Relaxed surfaces of Hf3CNPb2 (P21/m)

Miller indices refer to the conventional cell with roughly a = 5.7 Å, b = 3.3 Å, c = 13.3 Å, beta = 90.2°. A slab's termination, or an adsorbate's site, needn't be the most stable one. Unless it was free, the lattice is the bulk crystal's, which may come from another functional.

A (001) slab (2 C, 6 Hf, 2 N and 4 Pb atoms), relaxed in r2SCAN:
14
Lattice="3.3058 0 0 0 5.7213 0 0 0 25.4027" pbc="T T F"
Pb 2.479 1.434 7.506
Pb 0.826 4.309 7.557
Hf 0.826 2.376 10.195
Hf 2.479 5.247 10.208
N 0.826 0.47 11.356
C 2.479 3.345 11.354
Hf 2.479 1.452 12.704
Hf 0.826 4.27 12.698
C 0.826 2.377 14.049
N 2.479 5.251 14.046
Hf 0.826 0.474 15.194
Hf 2.479 3.345 15.208
Pb 2.479 1.412 17.845
Pb 0.826 4.287 17.896
